Relaxed surfaces of Nb3Te2 (I4/mmm)

Miller indices refer to the conventional cell with roughly a = 3.5 Å, c = 18.3 Å. A slab's termination, or an adsorbate's site, needn't be the most stable one. Unless it was free, the lattice is the bulk crystal's, which may come from another functional.

A (001) slab (Nb3Te2), relaxed in RPBE:
5
Lattice="3.4955 0 0 0 3.4955 0 0 0 20.8041" pbc="T T F"
Te 0 0 7.357
Nb 1.748 1.748 8.887
Nb 0 0 10.402
Nb 1.748 1.748 11.918
Te 0 0 13.447

A (001) slab with H added as an adsorbate (HNb12Te8), relaxed in RPBE with the first 12 atoms held:
21
Lattice="6.9909 0 0 0 6.9909 0 0 0 20.8041" pbc="T T F"
Te 0 0 6.107
Te 3.495 0 6.107
Te 0 3.495 6.107
Te 3.495 3.495 6.107
Nb 1.748 1.748 7.637
Nb 5.243 1.748 7.637
Nb 1.748 5.243 7.637
Nb 5.243 5.243 7.637
Nb 0 0 9.152
Nb 3.495 0 9.152
Nb 0 3.495 9.152
Nb 3.495 3.495 9.152
Nb 5.243 5.243 10.613
Nb 5.243 1.748 10.694
Nb 1.748 5.243 10.694
Nb 1.748 1.748 10.828
Te 3.53 3.53 12.191
Te 6.956 3.53 12.191
Te 3.53 6.956 12.191
Te 6.956 6.956 12.191
H 1.748 1.748 12.643
